Relaxed crystal structures

TiSi2O6 (C2), relaxed in r2SCAN:
{"group": "C2", "cell": {"a": 9.314, "b": 4.908, "c": 5.631, "beta": 88.94}, "sites": [["Ti", "2a", 0, 0.467, 0], ["Si", "4c", 0.2398, 0.7806, 0.6594], ["O", "4c", 0.1311, 0.2626, 0.1518], ["O", "4c", 0.0916, 0.6812, 0.7854], ["O", "4c", 0.7776, 0.0924, 0.4299]]}

TiGe2O6 (C2), relaxed in r2SCAN:
{"group": "C2", "cell": {"a": 9.45, "b": 4.977, "c": 5.758, "beta": 88.77}, "sites": [["Ti", "2a", 0, 0.455, 0], ["Ge", "4c", 0.2341, 0.7897, 0.6644], ["O", "4c", 0.136, 0.2497, 0.1282], ["O", "4c", 0.0741, 0.6708, 0.7759], ["O", "4c", 0.7833, 0.1309, 0.4033]]}

GeO2 (P3121), relaxed in r2SCAN:
{"group": "P3_121", "cell": {"a": 4.988, "c": 5.675}, "sites": [["Ge", "3a", 0.451, 0, "1/3"], ["O", "6c", 0.093, 0.6968, 0.4232]]}

TiGe2O6 (C2/c), relaxed in r2SCAN:
{"group": "C2/c", "cell": {"a": 9.968, "b": 8.891, "c": 5.554, "beta": 109.84}, "sites": [["Ti", "4e", 0, 0.102, 0.25], ["Ge", "8f", 0.2049, 0.4139, 0.2571], ["O", "8f", 0.1076, 0.0681, 0.6252], ["O", "8f", 0.1346, 0.4768, 0.9442], ["O", "8f", 0.1418, 0.23, 0.2447]]}

TiGe2O6 (C2/c), relaxed in PBEsol:
{"group": "C2/c", "cell": {"a": 10.009, "b": 8.885, "c": 5.552, "beta": 109.75}, "sites": [["Ti", "4e", 0, 0.1021, 0.25], ["Ge", "8f", 0.2065, 0.4144, 0.2607], ["O", "8f", 0.106, 0.0669, 0.6241], ["O", "8f", 0.1346, 0.4718, 0.9424], ["O", "8f", 0.1423, 0.2299, 0.2509]]}

Ti2GeO6 (P-1), relaxed in r2SCAN:
{"group": "P-1", "cell": {"a": 7.115, "b": 6.635, "c": 5.528, "alpha": 107.81, "beta": 103.41, "gamma": 82.69}, "sites": [["Ti", "2i", 0.9094, 0.0999, 0.2525], ["Ge", "2i", 0.7757, 0.6273, 0.2638], ["Ti", "2i", 0.3891, 0.1684, 0.1962], ["O", "2i", 0.0484, 0.1801, 0.6253], ["O", "2i", 0.8439, 0.9623, 0.8664], ["O", "2i", 0.664, 0.6137, 0.9441], ["O", "2i", 0.3928, 0.2985, 0.5373], ["O", "2i", 0.8807, 0.3748, 0.2596], ["O", "2i", 0.6414, 0.0495, 0.1973]]}

TiSi2O6 (C2/c), relaxed in r2SCAN:
{"group": "I2/a", "cell": {"a": 9.367, "b": 4.818, "c": 11.154, "beta": 89.8}, "sites": [["Ti", "4e", 0.25, 0.9777, 0], ["Si", "8f", 0.0089, 0.2861, 0.17], ["O", "8f", 0.9847, 0.1109, 0.2932], ["O", "8f", 0.1572, 0.1958, 0.1063], ["O", "8f", 0.8778, 0.2345, 0.0786]]}

TiGe2O6 (C2/c), relaxed in r2SCAN:
{"group": "I2/a", "cell": {"a": 9.36, "b": 4.903, "c": 11.456, "beta": 90.01}, "sites": [["Ti", "4e", 0.25, 0.963, 0], ["Ge", "8f", 0.0186, 0.2979, 0.1672], ["O", "8f", 0.9693, 0.1452, 0.2999], ["O", "8f", 0.1815, 0.181, 0.1149], ["O", "8f", 0.8895, 0.2488, 0.0601]]}

TiGe2O6 (Cc), relaxed in r2SCAN:
{"group": "Ia", "cell": {"a": 8.879, "b": 5.191, "c": 11.391, "beta": 90.43}, "sites": [["Ge", "4a", 0.25, 0.949, 0], ["Ti", "4a", 0.0253, 0.2726, 0.1718], ["Ge", "4a", 0.4755, 0.2692, 0.8415], ["O", "4a", 0.9567, 0.0871, 0.2955], ["O", "4a", 0.2012, 0.1477, 0.1174], ["O", "4a", 0.894, 0.2501, 0.0498], ["O", "4a", 0.5456, 0.102, 0.7211], ["O", "4a", 0.2995, 0.1436, 0.8805], ["O", "4a", 0.5984, 0.2493, 0.9616]]}

TiSi2O6 (Cc), relaxed in r2SCAN:
{"group": "Ia", "cell": {"a": 8.931, "b": 5.205, "c": 11.198, "beta": 90.3}, "sites": [["Si", "4a", 0.25, 0.9647, 0], ["Ti", "4a", 0.0143, 0.2446, 0.1757], ["Si", "4a", 0.4854, 0.2401, 0.8443], ["O", "4a", 0.9722, 0.0368, 0.3018], ["O", "4a", 0.1851, 0.1506, 0.1038], ["O", "4a", 0.8715, 0.2236, 0.062], ["O", "4a", 0.5282, 0.0713, 0.7277], ["O", "4a", 0.3272, 0.1402, 0.8976], ["O", "4a", 0.6164, 0.2069, 0.9435]]}

CrTiO5 (Cc), relaxed in r2SCAN:
{"group": "Cc", "cell": {"a": 7.639, "b": 7.665, "c": 7.346, "beta": 118.8}, "sites": [["Ti", "4a", 0, 0.5076, 0.017], ["Cr", "4a", 0.0013, 0.1185, 0.2468], ["O", "4a", 0.0003, 0.5544, 0.245], ["O", "4a", 0.2009, -0.0048, 0.3423], ["O", "4a", 0.7995, -0.0018, 0.1456], ["O", "4a", -0.0018, 0.2497, 0.0688], ["O", "4a", 1.0053, 0.2441, 0.429]]}

TiWO5 (Cc), relaxed in r2SCAN:
{"group": "Cc", "cell": {"a": 7.91, "b": 7.919, "c": 7.505, "beta": 118.98}, "sites": [["Ti", "4a", 0, 0.5083, 0.017], ["W", "4a", 0.0017, 0.1184, 0.242], ["O", "4a", 0.0001, 0.5457, 0.2386], ["O", "4a", 0.2117, -0.01, 0.338], ["O", "4a", 0.7892, -0.0067, 0.1412], ["O", "4a", -0.0115, 0.2535, 0.047], ["O", "4a", 1.0149, 0.2487, 0.4406]]}

Ti2GeO6 (Cc), relaxed in r2SCAN:
{"group": "Cc", "cell": {"a": 10.156, "b": 9.041, "c": 5.549, "beta": 109.61}, "sites": [["Ti", "4a", 0, 0.0969, 0.25], ["Ge", "4a", 0.2065, 0.4131, 0.2614], ["Ti", "4a", 0.7896, 0.401, 0.2113], ["O", "4a", 0.3911, 0.4257, 0.3701], ["O", "4a", 0.1398, 0.4688, 0.9424], ["O", "4a", 0.1437, 0.2323, 0.271], ["O", "4a", 0.5994, 0.4378, 0.1184], ["O", "4a", 0.8599, 0.4901, 0.5154], ["O", "4a", 0.8581, 0.2146, 0.2597]]}

TiAs2O7 (C2), relaxed in r2SCAN:
{"group": "C2", "cell": {"a": 6.835, "b": 8.048, "c": 4.741, "beta": 103.35}, "sites": [["Ti", "2a", 0, 0.351, 0], ["As", "4c", 0.2044, -0.0039, 0.4058], ["O", "2b", 0, 0.8994, 0.5], ["O", "4c", 0.3802, 0.0182, 0.7134], ["O", "4c", 0.1293, 0.1823, 0.268], ["O", "4c", 0.2615, 0.867, 0.162]]}

TiV2O7 (C2), relaxed in r2SCAN:
{"group": "C2", "cell": {"a": 7.211, "b": 7.926, "c": 4.816, "beta": 103.99}, "sites": [["Ti", "2a", 0, 0.351, 0], ["V", "4c", 0.1996, 0.9808, 0.4087], ["O", "2b", 0, 0.8855, 0.5], ["O", "4c", 0.3711, 0.0096, 0.7172], ["O", "4c", 0.1292, 0.1677, 0.255], ["O", "4c", 0.2852, 0.8602, 0.1782]]}

TiV2O7 (Pa-3), relaxed in r2SCAN:
{"group": "Pa-3", "cell": {"a": 8.567}, "sites": [["Ti", "4a", 0, 0, 0], ["V", "8c", 0.3812, 0.3812, 0.3812], ["O", "4b", 0.5, 0.5, 0.5], ["O", "24d", 0.0643, 0.6933, 0.4014]]}

TiV2O7 (C2/c), relaxed in r2SCAN:
{"group": "C2/c", "cell": {"a": 8.513, "b": 10.133, "c": 8.805, "beta": 108.06}, "sites": [["Ti", "4e", 0, 0.1643, 0.25], ["V", "8f", 0.1523, 0.1403, 0.6803], ["O", "4e", 0, 0.7833, 0.25], ["O", "8f", 0.0959, 0.1537, 0.4797], ["O", "8f", 0.1561, 0.0178, 0.2328], ["O", "8f", 0.1582, 0.2891, 0.2343]]}
